Relaxed surfaces of Na2Te2O7 (Imma)

Miller indices refer to the conventional cell with roughly a = 7.2 Å, b = 10.1 Å, c = 7.4 Å. A slab's termination, or an adsorbate's site, needn't be the most stable one. Unless it was free, the lattice is the bulk crystal's, which may come from another functional.

A (011) slab with Te6O6 beyond the crystal's formula (Na16O62Te22), relaxed in r2SCAN:
100
Lattice="7.2581 0 0 -0.0146 12.563 0 0 0 27.9194" pbc="T T F"
O 0.557 6.202 7.205
O 4.691 7.696 7.27
O 4.003 10.311 7.396
O 3.601 4.899 7.475
O 1.406 3.566 7.57
O 0.324 0.212 7.673
Te 5.447 5.8 7.775
Te 4.935 12.039 7.824
O 3.101 0.19 7.948
Te 3.158 8.573 7.873
Te 6.866 2.4 7.95
Na 3.396 2.537 7.998
Te 1.856 5.312 8.111
Te 1.58 11.535 8.185
O 5.259 1.387 8.488
O 5.859 3.912 8.551
O 2.575 6.869 8.903
O 5.43 6.303 9.525
O 5.203 11.576 9.625
O 3.38 9.054 9.71
O 0.235 2.176 9.765
O 1.379 4.93 9.908
O 1.496 11.623 10.006
O 2.92 2.6 10.175
Te 5.021 9.726 10.829
Na 5.171 3.101 10.911
Na 6.99 0.131 10.978
Te 1.418 3.255 10.988
Na 3.441 6.498 10.985
Na 3.352 0.275 11.082
Na 7.044 6.276 11.181
Na 1.666 9.683 11.324
O 7.21 3.975 11.811
O 3.762 10.576 11.815
O 4.967 7.986 12.041
O 1.379 1.646 12.137
O 2.703 4.322 12.131
O 6.546 10.534 12.086
O 5.33 1.106 12.151
O 1.657 7.398 12.165
O 4.463 5.786 13.365
O 0.864 12.074 13.463
O 4.641 3.202 13.566
O 6.792 6.898 13.628
O 3.189 0.626 13.677
O 1.054 9.494 13.68
Te 5.045 1.281 13.945
Te 5.019 7.574 13.892
Te 1.421 1.267 14.027
Te 3.22 4.42 13.96
Na 6.849 4.42 13.96
Te 1.395 7.56 13.974
Na 3.213 10.702 13.96
Te 6.842 10.702 13.96
O 3.252 8.215 14.243
O 5.372 11.91 14.239
O 6.907 1.943 14.291
O 1.8 5.639 14.353
O 5.562 9.33 14.456
O 1.978 3.055 14.555
O 4.783 1.443 15.754
O 3.738 4.519 15.789
O 5.062 7.195 15.783
O 1.111 7.735 15.768
O 7.139 10.87 15.834
O 1.474 0.855 15.879
O 6.489 4.866 16.108
O 2.664 10.828 16.105
Na 4.76 11.721 16.595
Na 6.655 2.565 16.738
Na 3.089 8.566 16.837
Na 3 2.343 16.934
Te 5.023 5.586 16.931
Na 6.709 8.71 16.941
Na 1.27 5.74 17.008
Te 1.405 11.678 17.09
O 3.521 6.241 17.745
O 4.93 9.781 17.914
O 5.062 3.911 18.012
O 6.206 6.665 18.154
O 3.047 12.35 18.21
O 1.224 9.828 18.294
O 1.011 2.538 18.395
O 3.866 1.972 19.016
O 0.582 4.928 19.368
O 1.182 7.454 19.431
Te 4.846 9.869 19.734
Te 4.585 3.529 19.809
Na 3.045 6.304 19.921
Te 3.283 0.268 20.046
Te 6.833 6.441 19.969
O 3.34 8.651 19.971
Te 0.994 3.041 20.144
Te 1.491 9.365 20.095
O 6.117 8.629 20.247
O 5.035 5.275 20.349
O 2.84 3.942 20.444
O 2.423 11.093 20.523
O 1.75 1.145 20.649
O 5.884 2.639 20.714

A (011) slab with Te8O19 beyond the crystal's formula (Na10O54Te18, net moment 2 μB), relaxed in r2SCAN:
82
Lattice="7.2581 0 0 0.0146 12.563 0 0 0 26.8311" pbc="T T F"
Te 1.633 5.125 7.536
Te 5.268 11.405 7.554
O 0.226 4.176 8.091
O 3.752 10.68 8.149
O 5.322 0.52 8.503
O 3.064 4.269 8.5
O 1.526 6.758 8.521
O 6.665 10.537 8.527
O 5.624 7.435 8.625
O 4.7 2.7 9.867
O 1.074 9.003 9.907
O 4.902 5.261 10.133
O 3.357 7.836 10.081
O 1.225 11.565 10.139
O 7.022 1.609 10.222
Na 6.949 4.047 10.277
Na 3.3 10.232 10.312
Te 5.251 0.947 10.405
Te 3.468 4.089 10.396
Te 1.61 7.217 10.407
Te 5.248 7.229 10.356
Te 7.045 10.326 10.423
O 3.493 0.211 10.502
Te 1.601 0.903 10.596
O 1.985 2.888 10.594
O 7.136 6.541 10.747
O 5.56 9.212 10.723
O 2.179 5.425 10.916
O 5.84 11.756 10.946
O 4.995 7.089 12.167
O 5.17 1.296 12.286
O 3.761 3.882 12.281
O 1.692 7.608 12.278
O 0.16 10.203 12.29
O 1.466 0.799 12.394
O 6.532 3.724 12.506
O 2.917 10.078 12.573
Na 6.94 6.147 13.243
Na 1.515 2.966 13.416
Te 5.144 2.966 13.416
Na 3.339 6.132 13.356
Te 1.523 9.248 13.416
Na 5.152 9.248 13.416
Na 6.964 12.364 13.475
Na 3.363 12.348 13.588
O 3.756 2.208 14.326
O 0.128 8.417 14.259
O 1.564 5.133 14.437
O 6.528 2.05 14.55
O 5.119 4.636 14.546
O 2.885 8.293 14.541
O 1.354 10.888 14.553
O 5.308 11.406 14.664
O 0.852 0.507 15.915
O 4.463 6.74 15.885
O 4.743 9.283 16.108
O 3.167 11.954 16.084
O 1.046 3.044 16.237
Te 1.43 5.03 16.235
O 6.795 5.722 16.329
Te 6.82 1.843 16.436
Te 5.038 4.986 16.426
Te 3.258 8.17 16.409
Te 1.436 11.278 16.424
Na 7.003 8.263 16.519
Te 5.055 11.266 16.475
Na 3.34 1.885 16.554
O 3.267 4.323 16.609
O 5.387 0.671 16.698
O 1.82 6.93 16.692
O 6.946 10.659 16.751
O 1.971 9.492 16.924
O 5.589 3.232 16.964
O 4.68 11.06 18.206
O 7.225 1.663 18.331
O 4.967 5.412 18.328
O 3.638 7.958 18.304
O 1.519 11.737 18.31
O 2.804 1.756 18.74
O 6.551 7.815 18.682
Te 1.398 0.807 19.295
Te 5.036 7.09 19.277

A (011) slab with Na2Te2O5 beyond the crystal's formula (Na16O54Te16), relaxed in r2SCAN:
86
Lattice="7.2508 0 0 0 12.5756 0 0 0 26.8311" pbc="T T F"
Te 0 10.339 7.569
Na 0 4.097 7.806
Na 1.898 7.192 8.015
Na 5.353 7.192 8.015
O 0 8.538 7.956
O 0 2.085 8.541
O 2.045 4.944 8.502
O 5.206 4.944 8.502
O 1.482 10.947 8.544
O 5.769 10.947 8.544
O 3.625 8.45 8.703
O 3.625 11.698 9.888
O 0 5.547 9.993
O 1.512 0.553 10.059
O 5.739 0.553 10.059
Te 0 1.87 10.336
Te 1.828 5.014 10.327
Te 5.422 5.014 10.327
O 2.133 6.935 10.29
O 5.118 6.935 10.29
Na 3.625 1.875 10.353
Na 0 8.149 10.508
Te 3.625 8.185 10.528
Te 1.834 11.335 10.476
Te 5.417 11.335 10.476
O 1.521 3.133 10.58
O 5.73 3.133 10.58
O 2.105 9.477 10.747
O 5.145 9.477 10.747
O 3.625 4.61 10.928
O 0 10.876 10.893
O 0 1.572 12.14
O 1.499 5.146 12.247
O 5.752 5.146 12.247
O 3.625 7.965 12.342
O 2.111 11.598 12.319
O 5.14 11.598 12.319
O 3.625 1.317 12.564
O 0 7.514 12.597
Te 0 5.85 13.342
Na 3.625 5.873 13.343
Na 1.813 2.794 13.416
Na 5.438 2.794 13.416
Na 1.813 9.082 13.416
Na 5.438 9.082 13.416
Na 0 12.291 13.488
Te 3.625 12.314 13.489
O 3.625 10.651 14.234
O 0 4.272 14.267
O 1.515 6.566 14.512
O 5.736 6.566 14.512
O 0 10.2 14.489
O 2.126 0.443 14.584
O 5.125 0.443 14.584
O 3.625 4.017 14.691
O 0 0.979 15.903
O 3.625 7.288 15.938
O 1.52 8.687 16.084
O 5.731 8.687 16.084
O 2.105 2.455 16.251
O 5.146 2.455 16.251
Te 0 9.98 16.303
Na 3.625 10.016 16.324
Te 1.791 6.83 16.355
Te 5.46 6.83 16.355
Te 1.797 0.575 16.504
Te 5.454 0.575 16.504
Na 0 3.714 16.478
Te 3.625 3.719 16.495
O 1.493 11.23 16.541
O 5.758 11.23 16.541
O 3.625 0.042 16.838
O 2.113 5.036 16.772
O 5.138 5.036 16.772
O 0 6.466 16.944
O 0 9.714 18.128
O 1.581 0.645 18.329
O 5.67 0.645 18.329
O 3.625 3.504 18.29
O 2.143 7.218 18.287
O 5.108 7.218 18.287
Na 1.728 10.972 18.816
Na 5.523 10.972 18.816
O 3.625 9.626 18.875
Na 3.625 1.492 19.025
Te 3.625 7.826 19.262

A (011) slab with Na2O beyond the crystal's formula (Na20O64Te18), relaxed in r2SCAN:
102
Lattice="7.2581 0 0 0.0146 12.563 0 0 0 29.1093" pbc="T T F"
O 2.714 9.618 7.446
O 5.212 1.179 7.514
O 6.242 3.82 7.545
O 7.181 10.177 7.541
Na 6.771 12.255 8.302
Te 5.174 2.709 8.52
Te 1.255 9.374 8.502
Na 4.976 9.335 8.555
Na 3.55 12.444 8.662
Na 1.37 3.184 8.823
Na 6.859 5.852 8.814
O 3.478 2.348 9.179
O 0.163 8.075 9.214
O 6.547 1.974 9.691
O 5.109 4.444 9.727
O 2.823 8.509 9.717
O 1.399 10.964 9.662
O 5.278 11.398 9.738
O 1.62 5.173 9.783
O 4.472 6.757 10.971
O 0.896 0.522 11.072
O 1.018 3.077 11.279
O 6.782 5.675 11.306
O 4.745 9.323 11.285
O 3.214 11.954 11.26
Na 3.203 1.906 11.521
Te 5.014 4.983 11.535
Te 3.231 8.146 11.506
Na 6.847 8.094 11.518
Te 6.859 1.865 11.605
Te 1.4 5.048 11.585
Te 1.453 11.296 11.571
Te 5.075 11.251 11.554
O 5.404 0.657 11.781
O 6.948 10.604 11.769
O 3.248 4.334 11.85
O 1.757 6.974 11.869
O 5.576 3.199 12.134
O 2.025 9.557 12.144
O 1.156 4.867 13.386
O 5.06 5.384 13.413
O 3.617 7.983 13.384
O 4.853 11.154 13.363
O 1.442 11.675 13.433
O 7.175 1.683 13.465
O 2.688 1.571 13.677
O 6.369 7.828 13.722
Na 3.122 3.931 14.521
Na 3.165 10.139 14.524
Te 1.311 0.756 14.555
Na 4.94 0.756 14.555
Na 6.73 3.936 14.585
Na 1.318 7.037 14.555
Te 4.947 7.037 14.555
Na 6.773 10.144 14.588
O 3.525 6.247 15.388
O 7.206 12.504 15.432
O 2.719 12.392 15.644
O 1.194 2.4 15.677
O 5.041 2.921 15.746
O 6.278 6.092 15.726
O 4.835 8.691 15.696
O 1.481 9.208 15.723
O 0.611 4.517 16.965
O 4.318 10.876 16.975
O 0.879 7.101 17.241
O 4.476 0.855 17.328
O 2.947 3.471 17.34
O 6.646 9.741 17.259
Te 1.183 2.779 17.539
Te 1.237 9.027 17.524
Te 3.036 12.21 17.504
Te 4.82 2.823 17.555
Te 6.664 5.929 17.604
Na 3.048 5.981 17.591
Te 4.881 9.092 17.574
Na 6.692 12.169 17.588
O 6.68 2.121 17.849
O 5.149 4.752 17.824
O 3.113 8.4 17.803
O 1.619 10.998 17.831
O 1.726 0.99 18.037
O 5.422 7.318 18.138
O 1.016 8.901 19.326
O 4.617 2.677 19.371
O 1.237 3.11 19.448
O 7.072 5.566 19.392
O 4.786 9.631 19.382
O 3.348 12.1 19.418
O 2.473 6 19.895
O 6.417 11.727 19.93
Na 3.036 8.223 20.296
Na 1.266 10.891 20.286
Na 6.345 1.631 20.447
Te 1.381 4.701 20.607
Na 4.919 4.74 20.554
Te 4.721 11.366 20.589
Na 3.123 1.82 20.807
O 4.668 0.333 21.595
O 2.714 3.897 21.568
O 3.653 10.254 21.564
O 7.181 4.457 21.664

A (011) slab with Na2 beyond the crystal's formula (Na18O56Te16), relaxed in r2SCAN:
90
Lattice="7.2508 0 0 0 12.5756 0 0 0 29.1093" pbc="T T F"
O 5.329 4.968 7.603
Te 6.875 5.551 8.439
Na 3.624 6.054 8.845
Na 0.019 12.344 8.931
Na 5.251 2.85 9.004
Na 1.903 2.777 9.194
O 0.012 3.943 9.269
O 2.082 0.531 9.682
O 5.209 0.55 9.654
O 5.775 6.51 9.748
O 0.017 10.311 9.686
O 1.475 6.449 9.761
O 3.591 4.093 9.944
O 3.666 7.273 11.015
O 0.02 1.127 11.153
O 5.78 8.741 11.221
O 1.507 8.755 11.223
O 5.106 2.531 11.433
Te 1.849 0.604 11.503
Te 5.435 0.624 11.474
O 2.161 2.515 11.49
Te 1.814 6.889 11.525
Te 0.021 10.028 11.489
Na 3.641 10.035 11.497
Na 0.011 3.73 11.635
Te 5.466 6.912 11.61
O 1.532 11.293 11.732
O 5.758 11.304 11.7
Te 3.631 3.783 11.766
O 5.146 5.062 11.998
O 3.647 0.178 12.087
O 2.157 5.064 12.072
O 0.01 6.517 12.169
O 0 9.79 13.308
O 1.515 0.708 13.422
O 5.772 0.728 13.393
O 2.142 7.283 13.383
O 5.13 7.257 13.446
O 3.662 3.486 13.569
O 3.638 9.545 13.726
O 0.03 3.065 13.774
Te 0.013 1.399 14.535
Na 0.005 7.872 14.549
Na 3.62 1.443 14.561
Na 1.813 4.657 14.555
Na 5.438 4.657 14.555
Te 3.613 7.915 14.575
Na 1.813 10.945 14.555
Na 5.438 10.945 14.555
O 3.596 6.25 15.336
O 7.238 12.345 15.384
O 7.214 5.828 15.54
O 1.483 2.031 15.726
O 5.746 2.057 15.663
O 2.111 8.606 15.687
O 5.104 8.586 15.717
O 3.625 12.1 15.801
O 3.616 2.797 16.94
O 1.469 4.251 17.037
O 7.229 9.136 17.022
O 5.73 4.252 17.112
Te 7.245 5.532 17.344
O 2.093 10.597 17.377
O 5.118 10.586 17.41
Te 5.411 2.403 17.499
Na 3.614 5.584 17.474
Te 1.812 2.425 17.584
O 1.465 6.799 17.62
Te 1.776 8.71 17.607
Te 5.442 8.691 17.635
Te 3.604 11.862 17.621
Na 7.236 11.855 17.613
O 5.77 6.783 17.677
O 2.119 0.56 17.886
O 5.096 0.574 17.888
O 3.605 8.187 17.956
O 7.21 2.041 18.094
O 0.034 5.222 19.165
O 2.15 2.866 19.348
O 5.101 2.805 19.362
O 1.544 8.784 19.427
O 3.608 11.579 19.424
O 5.667 8.765 19.456
O 3.613 5.372 19.841
Na 1.722 6.537 19.915
Na 5.625 6.465 20.106
Na 3.607 9.546 20.178
Na 0.002 3.26 20.264
Te 4.001 3.764 20.671
O 5.547 4.347 21.506

A (011) slab with Na2 beyond the crystal's formula (Na18O56Te16, net moment 2 μB), relaxed in r2SCAN:
90
Lattice="7.2508 0 0 0 12.5756 0 0 0 29.1093" pbc="T T F"
O 5.317 4.989 7.616
Te 6.86 5.566 8.446
Na 3.627 6.059 8.867
Na 0.035 12.432 8.942
Na 5.234 2.906 9.003
Na 1.909 2.817 9.223
O 0.006 3.963 9.282
O 5.226 0.622 9.614
O 2.093 0.551 9.666
O 7.208 10.292 9.663
O 1.495 6.463 9.782
O 5.769 6.532 9.776
O 3.594 4.119 9.986
O 3.669 7.331 11.047
O 0.038 1.145 11.131
O 1.457 8.783 11.148
O 5.806 8.764 11.244
Te 5.448 0.659 11.435
Te 1.863 0.609 11.487
O 2.178 2.512 11.512
O 5.12 2.551 11.469
Te 1.817 6.897 11.542
Na 3.649 10.043 11.501
O 5.809 11.29 11.464
Te 5.464 6.928 11.638
Te 0.031 10.017 11.58
O 1.521 11.275 11.634
Na 0.017 3.735 11.658
Te 3.632 3.798 11.8
O 3.669 0.125 12.025
O 5.141 5.087 12.042
O 2.164 5.087 12.12
O 0.011 6.541 12.183
O 5.803 0.615 13.342
O 1.534 0.638 13.402
O 2.11 7.374 13.37
O 7.239 9.846 13.385
O 5.143 7.308 13.466
O 3.664 3.485 13.596
O 3.642 9.585 13.725
O 0.046 3.005 13.77
Te 0.023 1.348 14.527
Na 3.626 1.426 14.535
Na 1.813 4.657 14.555
Na 5.438 4.657 14.555
Na 7.25 7.888 14.575
Te 3.602 7.966 14.583
Na 1.813 10.945 14.555
Na 5.438 10.945 14.555
O 3.579 6.309 15.34
O 7.234 12.305 15.384
O 7.213 5.83 15.513
O 5.733 2.006 15.644
O 1.515 1.94 15.739
O 2.091 8.676 15.707
O 3.637 12.044 15.724
O 5.073 8.699 15.767
O 3.614 2.774 16.927
O 1.461 4.227 16.99
O 5.735 4.227 17.067
O 7.207 9.19 17.084
Te 7.244 5.517 17.309
Te 5.412 2.387 17.471
Na 3.608 5.579 17.451
O 2.105 10.615 17.475
Te 3.594 11.874 17.529
Te 1.808 2.417 17.567
O 1.448 6.803 17.597
O 5.756 6.763 17.64
Te 1.763 8.706 17.622
O 5.067 10.6 17.645
Na 7.227 11.847 17.608
Te 5.429 8.655 17.675
O 5.071 0.55 17.866
O 2.168 0.531 17.961
O 3.587 8.17 17.979
O 7.207 1.983 18.062
O 0.031 5.195 19.123
O 5.108 2.782 19.334
O 2.131 2.851 19.327
O 1.533 8.763 19.443
O 3.668 11.599 19.447
O 5.651 8.692 19.495
O 3.62 5.352 19.827
Na 1.717 6.497 19.887
Na 5.643 6.409 20.106
Na 7.25 3.256 20.242
Na 3.59 9.458 20.167
Te 4.017 3.749 20.663
O 5.559 4.326 21.493

A (011) slab with Na2O2 beyond the crystal's formula (Na18O58Te16), relaxed in r2SCAN:
92
Lattice="7.2581 0 0 -0.0146 12.563 0 0 0 29.1093" pbc="T T F"
O 6.084 9.784 7.354
O 3.481 8.565 7.691
Na 1.162 9.163 8.561
Te 4.753 9.563 8.567
Na 3.408 6.398 8.749
Na 7.058 0.071 8.921
Na 3.348 0.609 8.988
O 3.623 10.87 9.186
O 1.372 1.59 9.684
O 2.77 4.338 9.713
O 5.115 8.041 9.722
O 5.352 1.067 9.839
O 1.675 7.338 9.801
O 6.315 10.528 9.766
O 4.5 5.846 11.011
O 0.845 12.018 11.057
O 0.998 9.451 11.202
O 3.23 0.638 11.345
O 4.702 3.207 11.287
O 6.818 6.896 11.389
Te 1.423 1.308 11.494
Te 3.21 4.411 11.475
Na 6.852 4.431 11.524
Na 3.155 10.778 11.516
Te 5.076 1.299 11.636
Te 1.42 7.55 11.597
Te 5.057 7.569 11.61
Te 6.827 10.683 11.583
O 3.292 8.287 11.768
O 6.914 1.98 11.877
O 1.777 5.639 11.949
O 5.42 11.921 11.993
O 1.986 3.047 12.132
O 5.603 9.318 12.211
O 1.442 0.878 13.39
O 4.834 1.461 13.443
O 3.627 4.562 13.371
O 1.224 7.76 13.404
O 0.029 10.791 13.436
O 5.001 7.168 13.463
O 6.348 4.739 13.732
O 2.763 11.044 13.723
Na 1.304 5.514 14.529
Te 1.324 11.832 14.543
Na 3.122 2.385 14.555
Na 6.751 2.385 14.555
Te 4.905 5.501 14.566
Na 3.115 8.666 14.555
Na 6.744 8.666 14.555
Na 4.925 11.819 14.581
O 7.153 0.031 15.377
O 3.467 6.288 15.387
O 1.228 10.164 15.647
O 2.617 0.208 15.738
O 1.41 3.309 15.666
O 4.802 3.892 15.719
O 6.2 6.542 15.674
O 5.005 9.572 15.705
O 0.626 8.015 16.899
O 4.258 1.722 16.977
O 0.809 5.412 17.116
O 6.588 2.79 17.232
O 4.452 11.693 17.16
O 2.938 9.045 17.341
Te 1.168 3.471 17.473
Te 6.66 6.649 17.526
Te 1.172 9.764 17.499
Te 4.81 9.783 17.512
Na 6.65 0.339 17.585
Te 3.034 0.359 17.634
Te 4.821 3.462 17.615
Na 3.074 6.554 17.593
O 6.669 10.437 17.72
O 1.542 1.563 17.823
O 3.013 4.132 17.764
O 5.231 7.882 17.907
O 5.384 5.315 18.052
O 1.729 11.486 18.098
O 0.892 3.703 19.27
O 7.172 6.805 19.343
O 4.554 9.995 19.308
O 3.473 0.432 19.397
O 4.872 3.18 19.425
O 1.115 9.291 19.388
O 2.606 6.462 19.924
Na 2.896 4.16 20.122
Na 6.444 4.698 20.188
Na 2.822 10.934 20.36
Te 1.477 7.77 20.542
Na 5.067 8.169 20.549
O 2.748 8.767 21.418
O 0.145 7.549 21.755

A (011) slab with Na2O2 beyond the crystal's formula (Na18O58Te16, net moment 2 μB), relaxed in r2SCAN:
92
Lattice="7.2581 0 0 -0.0146 12.563 0 0 0 29.1093" pbc="T T F"
O 6.002 10.088 7.324
O 3.593 8.513 7.612
Te 4.758 9.581 8.539
Na 1.476 9.233 8.638
Na 3.471 6.484 8.715
Na 7.009 0.01 8.846
Na 3.314 0.454 8.984
O 3.492 10.742 9.202
O 1.392 1.575 9.637
O 5.102 8.033 9.715
O 5.308 1.003 9.792
O 2.599 4.417 9.753
O 1.673 7.278 9.787
O 6.233 10.528 9.785
O 4.443 5.818 11.01
O 0.802 11.999 11.012
O 4.585 3.201 11.088
O 0.957 9.428 11.156
O 3.196 0.596 11.341
Te 1.393 1.284 11.449
O 6.786 6.86 11.376
Na 6.825 4.418 11.537
Na 3.145 10.747 11.526
Te 5.049 1.274 11.578
Te 3.208 4.401 11.587
Te 1.39 7.539 11.57
Te 5.035 7.562 11.601
Te 6.794 10.669 11.58
O 6.885 2.007 11.766
O 3.268 8.273 11.752
O 1.751 5.591 11.919
O 5.418 11.927 12.034
O 1.972 3.027 12.117
O 5.582 9.301 12.224
O 1.351 0.871 13.343
O 4.815 1.552 13.366
O 3.629 4.51 13.431
O 4.961 7.15 13.449
O 1.207 7.725 13.378
O 0.03 10.744 13.422
O 6.35 4.753 13.737
O 2.754 11.06 13.705
Te 1.3 11.823 14.503
Na 4.932 11.821 14.528
Na 3.122 2.385 14.555
Na 6.751 2.385 14.555
Na 1.298 5.512 14.582
Te 4.929 5.51 14.606
Na 3.115 8.666 14.555
Na 6.744 8.666 14.555
O 7.152 0.016 15.372
O 3.475 6.273 15.405
O 2.615 0.259 15.678
O 1.428 3.218 15.744
O 6.2 6.588 15.687
O 5.022 9.608 15.731
O 1.269 10.183 15.661
O 4.893 3.899 15.766
O 0.647 8.031 16.886
O 4.272 1.743 16.993
O 0.811 5.406 17.075
O 4.479 11.741 17.191
O 6.617 2.763 17.344
O 2.961 9.06 17.358
Te 3.036 0.369 17.522
Te 1.194 3.496 17.531
Te 6.693 6.663 17.53
Te 1.194 9.77 17.508
Te 4.839 9.794 17.539
Na 6.677 0.351 17.572
Na 3.085 6.586 17.583
Te 4.851 3.485 17.661
O 6.702 10.472 17.734
O 3.047 4.174 17.768
O 1.659 1.569 18.022
O 5.272 7.905 17.953
O 5.427 5.333 18.097
O 1.786 11.514 18.099
O 0.936 3.766 19.317
O -0.004 6.805 19.324
O 4.557 10.054 19.322
O 3.645 0.353 19.356
O 1.127 9.3 19.394
O 4.852 3.195 19.472
O 2.738 6.59 19.907
Na 2.929 4.315 20.125
Na 6.493 4.76 20.263
Na 2.758 10.849 20.394
Na 4.753 8.1 20.472
Te 1.471 7.752 20.57
O 2.636 8.82 21.498
O 0.227 7.245 21.786

A (011) slab with Te4O14 beyond the crystal's formula (Na12O56Te16), relaxed in r2SCAN:
84
Lattice="7.2581 0 0 0.0146 12.563 0 0 0 26.8311" pbc="T T F"
Te 5.258 11.353 7.534
Na 3.549 8.053 7.801
O 3.864 10.321 8.041
O 5.034 0.391 8.522
O 2.841 4.526 8.537
O 1.563 5.096 8.515
O 6.68 10.524 8.491
O 1.953 1.087 8.611
O 1.683 6.525 8.563
O 5.498 7.342 8.632
O 4.604 2.686 9.833
O 1.041 8.905 9.843
O 6.925 1.545 10.007
O 3.351 7.846 10.141
O 1.247 11.499 10.125
O 4.864 5.215 10.169
Te 1.572 0.926 10.345
Na 6.955 3.991 10.292
Na 3.356 10.345 10.338
Te 5.191 0.921 10.406
Te 5.258 7.163 10.412
Te 7.071 10.319 10.402
Te 3.387 4.052 10.452
Te 1.602 7.175 10.491
O 1.869 2.933 10.654
O 7.117 6.447 10.674
O 5.608 9.145 10.677
O 3.461 0.257 10.783
O 5.788 11.69 10.893
O 2.235 5.471 11.1
O 1.299 0.816 12.151
O 5.025 7.069 12.223
O 5.322 1.324 12.271
O 3.726 3.816 12.306
O 1.586 7.578 12.337
O 0.152 10.161 12.277
O 6.497 3.817 12.532
O 2.917 10.005 12.517
Na 1.515 2.966 13.416
Te 5.144 2.966 13.416
Na 3.347 6.095 13.436
Te 1.523 9.248 13.416
Na 5.152 9.248 13.416
Na 3.339 12.416 13.351
Na 6.956 12.4 13.396
Na 6.965 6.08 13.48
O 3.791 2.115 14.299
O 0.129 8.49 14.314
O 6.562 2.116 14.525
O 1.459 10.917 14.494
O 4.967 4.608 14.56
O 2.893 8.335 14.554
O 5.279 11.426 14.608
O 1.732 5.116 14.68
O 0.796 0.462 15.731
O 4.515 6.805 15.938
O 6.828 5.675 16.048
O 1.162 2.999 16.177
O 4.695 9.35 16.154
O 3.186 12.048 16.157
Te 1.443 11.32 16.34
Te 6.902 1.881 16.379
Te 5.098 5.011 16.425
Te 3.233 8.177 16.429
Te 5.045 11.332 16.419
Na 3.334 1.942 16.539
Te 1.459 5.007 16.487
Na 6.947 8.151 16.493
O 5.425 0.717 16.662
O 1.798 6.996 16.706
O 6.952 10.649 16.69
O 3.364 4.387 16.824
O 5.685 3.246 16.998
O 2.004 9.59 16.988
O 1.078 4.845 18.221
O 4.806 11.153 18.199
O 1.468 0.836 18.316
O 0.19 1.406 18.294
O 5.255 5.541 18.309
O 3.623 7.971 18.34
O 1.362 11.97 18.268
O 6.44 8.174 18.79
Na 6.755 10.442 19.03
Te 5.046 7.142 19.297
